Relaxed structures: P4/mmm TiAl(110) on P42/nmc HfO2(001)

4 cells of TiAl(110) on 5 of HfO2(001), with [1-10] along [120]; the film is strained by +0.4% and −1.9% in the plane and +0.9% along its normal. The learned potential PET-MAD placed the film on the substrate, for up to three pairs of terminations. DFT then relaxed up to 6 Å on each side of the interface, with the rest of the substrate held and the rest of the film rigid, and the same atoms of each slab alone.

The interface (24 Al, 35 Hf, 70 O and 24 Ti atoms), relaxed in r2SCAN+rVV10:
153
Lattice="3.5642 7.1284 0 -7.1284 3.5642 0 0 0 43.2" pbc="T T F"
O -5.373 3.572 6.935
O -1.809 3.572 6.935
O 1.755 3.572 6.935
O -1.809 7.136 6.935
O 1.755 7.136 6.935
Hf -1.805 1.789 7.879
Hf -5.369 5.354 7.879
Hf -1.805 5.354 7.879
Hf 1.76 5.354 7.879
Hf -1.805 8.918 7.879
O -0.022 1.791 8.812
O -3.586 5.355 8.812
O -0.022 5.355 8.812
O -3.586 8.92 8.812
O -0.022 8.92 8.812
O -5.367 3.571 9.544
O -1.803 3.571 9.544
O 1.761 3.571 9.544
O -1.803 7.135 9.544
O 1.761 7.135 9.544
Hf -3.588 3.565 10.517
Hf -0.024 3.565 10.517
Hf -3.588 7.129 10.517
Hf -0.024 7.129 10.517
Hf 3.541 7.129 10.517
O -0.004 1.783 11.515
O -3.569 5.347 11.515
O -0.004 5.347 11.515
O -3.569 8.911 11.515
O -0.004 8.911 11.515
O -5.345 3.564 12.113
O -1.78 3.564 12.113
O -5.345 7.129 12.113
O -1.78 7.129 12.113
O 1.784 7.129 12.113
Hf -1.782 1.782 13.127
Hf -5.346 5.346 13.127
Hf -1.782 5.346 13.127
Hf 1.782 5.346 13.127
Hf -1.782 8.911 13.127
O -3.564 1.782 14.165
O 0 1.782 14.165
O -3.564 5.346 14.165
O 0 5.346 14.165
O -3.564 8.911 14.165
O -5.346 3.564 14.665
O -1.782 3.564 14.665
O 1.782 3.564 14.665
O -1.782 7.128 14.665
O 1.782 7.128 14.665
Hf 0 0 15.703
Hf -3.564 3.564 15.703
Hf 0 3.564 15.703
Hf -3.564 7.128 15.703
Hf 0 7.128 15.703
O -3.564 1.782 16.741
O 0 1.782 16.741
O -3.564 5.346 16.741
O 0 5.346 16.741
O -3.564 8.911 16.741
O -5.346 3.564 17.241
O -1.782 3.564 17.241
O 1.782 3.564 17.241
O -1.782 7.128 17.241
O 1.782 7.128 17.241
Hf -1.782 1.782 18.279
Hf -5.346 5.346 18.279
Hf -1.782 5.346 18.279
Hf 1.782 5.346 18.279
Hf -1.782 8.911 18.279
O -3.561 1.819 19.294
O -0.005 1.762 19.349
O -3.561 5.312 19.286
O 0.004 5.361 19.318
O -3.575 8.857 19.299
O -5.407 3.531 19.841
O -1.767 3.576 19.79
O 1.772 7.109 19.85
O 1.75 3.571 19.876
O -1.776 7.106 19.852
Hf -3.569 3.61 20.792
Hf -0.021 0.04 20.916
Hf -0.02 3.6 20.869
Hf 0.008 7.007 20.877
Hf -3.555 7.123 20.876
O -4.039 5.373 21.727
O -0.123 5.297 21.9
O -0.063 8.847 21.853
O -3.568 8.898 21.872
O -0.109 1.874 22.009
O -2.127 3.683 22.311
O -5.542 3.544 22.51
O -1.938 6.958 22.491
O 1.804 7.135 22.455
O 1.687 3.701 22.669
Hf -1.731 8.825 23.244
Hf -1.947 1.896 23.328
Hf -5.404 5.401 23.38
Hf 2.003 5.445 23.621
Hf -1.646 5.218 23.719
O -3.691 5.08 24.332
O 0.182 5.995 24.334
O -0.995 3.347 24.409
O -3.265 8.608 24.435
O -3.653 1.912 24.479
Al -0.193 0.481 26.084
Ti -4.513 4.936 26.212
Ti 0.622 6.511 26.172
Ti -1.046 3.181 26.332
Ti -3.016 8.359 26.333
Al -3.775 2.128 26.352
Al 1.577 3.909 26.402
Al -1.963 5.805 26.607
Ti -5.616 3.093 28.224
Ti -1.936 1.264 28.267
Al 0.695 2.16 28.259
Al -2.889 3.949 28.283
Al 2.451 5.764 28.274
Al -1.068 7.548 28.298
Ti -0.131 4.827 28.38
Ti -3.825 6.661 28.386
Al -3.771 2.178 30.235
Al -0.2 0.402 30.273
Ti -1.113 3.064 30.299
Al 1.58 3.955 30.33
Ti -4.663 4.827 30.298
Al -1.982 5.749 30.289
Ti 0.707 6.644 30.311
Ti -2.875 8.44 30.302
Ti -1.986 1.289 32.284
Al 0.688 2.18 32.287
Ti -5.55 3.071 32.284
Al -2.876 3.962 32.287
Ti -0.204 4.853 32.284
Al 2.47 5.744 32.287
Ti -3.768 6.635 32.284
Al -1.094 7.526 32.287
Al -0.204 0.397 34.308
Al -3.768 2.179 34.308
Ti -1.094 3.069 34.269
Al 1.578 3.962 34.308
Ti -4.659 4.851 34.269
Al -1.986 5.744 34.308
Ti 0.688 6.633 34.269
Ti -2.877 8.415 34.269
Ti -1.984 1.291 36.258
Al 0.69 2.182 36.254
Ti -5.548 3.073 36.258
Al -2.874 3.964 36.254
Ti -0.202 4.855 36.258
Al 2.472 5.746 36.254
Ti -3.766 6.637 36.258
Al -1.092 7.528 36.254

The strained slab of P4/mmm TiAl(110) alone (24 Al and 24 Ti atoms), relaxed in r2SCAN+rVV10:
48
Lattice="3.5642 7.1284 0 -7.1284 3.5642 0 0 0 23.04" pbc="T T F"
Al -0.233 0.383 6.561
Al -3.797 2.164 6.561
Ti -1.125 3.056 6.575
Al 1.549 3.946 6.561
Ti -4.688 4.838 6.575
Al -2.015 5.729 6.56
Ti 0.658 6.62 6.575
Ti -2.907 8.403 6.575
Ti -2.015 1.274 8.55
Al 0.658 2.165 8.485
Ti -5.579 3.056 8.549
Al -2.906 3.947 8.485
Ti -0.233 4.838 8.549
Al 2.44 5.729 8.485
Ti -3.797 6.62 8.549
Al -1.124 7.511 8.485
Al -0.233 0.383 10.511
Al -3.797 2.165 10.512
Ti -1.123 3.056 10.521
Al 1.55 3.947 10.511
Ti -4.688 4.838 10.521
Al -2.015 5.729 10.511
Ti 0.658 6.62 10.521
Ti -2.905 8.402 10.521
Ti -2.015 1.274 12.502
Al 0.659 2.165 12.506
Ti -5.579 3.056 12.502
Al -2.905 3.947 12.506
Ti -0.233 4.838 12.502
Al 2.441 5.729 12.506
Ti -3.797 6.62 12.502
Al -1.123 7.511 12.506
Al -0.233 0.382 14.526
Al -3.797 2.164 14.526
Ti -1.123 3.054 14.488
Al 1.549 3.947 14.526
Ti -4.688 4.836 14.488
Al -2.015 5.729 14.526
Ti 0.659 6.618 14.488
Ti -2.905 8.4 14.488
Ti -2.013 1.276 16.477
Al 0.661 2.167 16.473
Ti -5.577 3.058 16.477
Al -2.903 3.949 16.473
Ti -0.231 4.84 16.477
Al 2.443 5.731 16.473
Ti -3.795 6.622 16.477
Al -1.121 7.513 16.473
